Relaxed structures from a DFT study of Ca on Ir's site at the coherent twin boundary on (111) in Ir (Fm-3m)

They can include metastable forms and reference structures, such as a clean host or a free molecule. Learned potentials proposed many of the starting structures, and made any amorphous part.

A guest at one site (CaIr191), relaxed in r2SCAN:
192
Lattice="8.1569 -4.7094 0 0 9.4187 0 0 0 35.5277" pbc="T T T"
Ir 4.078 -2.355 -0.003
Ir 6.776 -2.317 -0.003
Ca 0 0 -0.003
Ir 2.762 0 -0.003
Ir 5.438 0 -0.003
Ir 6.776 2.317 -0.003
Ir 1.381 2.392 -0.003
Ir 4.078 2.355 -0.003
Ir 0 4.709 -0.003
Ir 2.719 4.709 -0.003
Ir 5.395 4.709 -0.003
Ir 1.381 7.026 -0.003
Ir 5.454 -3.149 2.208
Ir 4.08 -0.786 2.225
Ir 6.798 -0.783 2.225
Ir 2.703 1.561 2.208
Ir 5.436 1.569 2.225
Ir 1.359 3.926 2.225
Ir 4.077 3.923 2.225
Ir 0 6.297 2.208
Ir 2.721 6.279 2.225
Ir 1.388 -0.801 2.271
Ir 0 1.602 2.271
Ir 6.769 3.908 2.271
Ir 5.443 -1.571 4.448
Ir 4.075 0.781 4.448
Ir 6.795 0.79 4.448
Ir 2.714 3.139 4.448
Ir 1.361 5.499 4.448
Ir 4.082 5.49 4.448
Ir 6.797 -3.924 4.451
Ir 2.734 -1.579 4.476
Ir 1.36 0.785 4.451
Ir 5.423 3.131 4.476
Ir 0 3.157 4.476
Ir 0 7.848 4.451
Ir 4.078 -2.355 6.655
Ir 6.797 -2.356 6.665
Ir 0 0 6.655
Ir 2.719 0.001 6.665
Ir 5.438 0 6.659
Ir 1.36 2.354 6.665
Ir 4.079 2.355 6.655
Ir 6.799 2.354 6.665
Ir 0 4.709 6.655
Ir 2.719 4.709 6.659
Ir 5.438 4.711 6.665
Ir 1.358 7.064 6.665
Ir 5.439 -3.14 8.887
Ir 1.359 -0.785 8.887
Ir 4.079 -0.786 8.889
Ir 6.797 -0.784 8.889
Ir 0 1.57 8.887
Ir 2.718 1.569 8.887
Ir 5.437 1.569 8.889
Ir 1.359 3.926 8.889
Ir 4.078 3.924 8.889
Ir 6.797 3.925 8.887
Ir 0 6.281 8.887
Ir 2.72 6.279 8.889
Ir 4.079 -2.355 11.114
Ir 6.798 -2.354 11.116
Ir 0 0 11.115
Ir 2.719 -0.001 11.116
Ir 5.438 0 11.113
Ir 1.359 2.355 11.116
Ir 4.078 2.355 11.114
Ir 6.796 2.355 11.116
Ir 0 4.709 11.114
Ir 2.719 4.709 11.113
Ir 5.438 4.708 11.116
Ir 1.36 7.064 11.116
Ir 6.797 -3.924 13.321
Ir 2.719 -1.57 13.322
Ir 5.437 -1.57 13.321
Ir 1.359 0.785 13.321
Ir 4.079 0.785 13.321
Ir 6.798 0.784 13.321
Ir 0 3.14 13.322
Ir 2.719 3.14 13.321
Ir 5.437 3.139 13.322
Ir 1.359 5.494 13.321
Ir 4.078 5.495 13.321
Ir 0 7.849 13.321
Ir 5.438 -3.14 15.543
Ir 1.359 -0.785 15.542
Ir 4.078 -0.785 15.542
Ir 6.798 -0.785 15.542
Ir 0 1.57 15.542
Ir 2.719 1.57 15.543
Ir 5.438 1.57 15.542
Ir 1.359 3.925 15.542
Ir 4.079 3.924 15.542
Ir 6.797 3.924 15.542
Ir 0 6.28 15.543
Ir 2.719 6.279 15.542
Ir 4.078 -2.355 17.76
Ir 6.797 -2.355 17.76
Ir 0 0 17.76
Ir 2.719 0 17.76
Ir 5.438 0 17.76
Ir 1.36 2.355 17.76
Ir 4.078 2.355 17.76
Ir 6.797 2.355 17.76
Ir 0 4.709 17.76
Ir 2.719 4.709 17.76
Ir 5.438 4.709 17.76
Ir 1.36 7.064 17.76
Ir 6.797 -3.924 19.978
Ir 2.719 -1.57 19.978
Ir 5.438 -1.57 19.978
Ir 1.359 0.785 19.978
Ir 4.078 0.785 19.978
Ir 6.798 0.785 19.978
Ir 0 3.139 19.978
Ir 2.719 3.139 19.978
Ir 5.438 3.14 19.978
Ir 1.359 5.494 19.978
Ir 4.079 5.495 19.978
Ir 0 7.849 19.978
Ir 5.437 -3.139 22.199
Ir 1.359 -0.785 22.2
Ir 4.079 -0.785 22.2
Ir 6.798 -0.784 22.2
Ir 0 1.57 22.2
Ir 2.719 1.57 22.199
Ir 5.437 1.57 22.2
Ir 1.359 3.925 22.2
Ir 4.078 3.924 22.2
Ir 6.797 3.924 22.2
Ir 0 6.279 22.199
Ir 2.719 6.279 22.2
Ir 4.078 -2.355 24.407
Ir 6.796 -2.355 24.405
Ir 0 0 24.406
Ir 2.719 0.001 24.405
Ir 5.438 0 24.407
Ir 1.36 2.354 24.405
Ir 4.079 2.355 24.407
Ir 6.798 2.354 24.405
Ir 0 4.709 24.407
Ir 2.719 4.709 24.407
Ir 5.438 4.71 24.405
Ir 1.359 7.063 24.405
Ir 6.797 -3.925 26.634
Ir 2.718 -1.569 26.634
Ir 5.437 -1.569 26.632
Ir 1.359 0.785 26.634
Ir 4.079 0.786 26.632
Ir 6.797 0.784 26.632
Ir 0 3.138 26.634
Ir 2.72 3.14 26.632
Ir 5.439 3.14 26.634
Ir 1.359 5.493 26.632
Ir 4.078 5.495 26.632
Ir 0 7.849 26.634
Ir 4.079 -2.355 28.865
Ir 6.799 -2.354 28.856
Ir 0 0 28.865
Ir 2.719 -0.001 28.856
Ir 5.438 0 28.862
Ir 1.358 2.355 28.856
Ir 4.078 2.355 28.865
Ir 6.797 2.356 28.856
Ir 0 4.71 28.865
Ir 2.719 4.709 28.862
Ir 5.438 4.708 28.856
Ir 1.36 7.065 28.856
Ir 5.423 -3.131 31.044
Ir 2.734 1.579 31.044
Ir 0 6.262 31.044
Ir 1.36 -0.785 31.069
Ir 4.075 -0.781 31.073
Ir 6.795 -0.79 31.073
Ir 0 1.571 31.069
Ir 5.443 1.571 31.073
Ir 1.361 3.92 31.073
Ir 4.082 3.929 31.073
Ir 6.797 3.924 31.069
Ir 2.714 6.28 31.073
Ir 6.769 -3.908 33.249
Ir 1.388 0.801 33.249
Ir 0 7.816 33.249
Ir 2.703 -1.561 33.313
Ir 5.436 -1.569 33.296
Ir 4.08 0.786 33.296
Ir 6.798 0.783 33.296
Ir 0 3.122 33.313
Ir 2.721 3.14 33.296
Ir 5.454 3.149 33.313
Ir 1.359 5.493 33.296
Ir 4.077 5.495 33.296
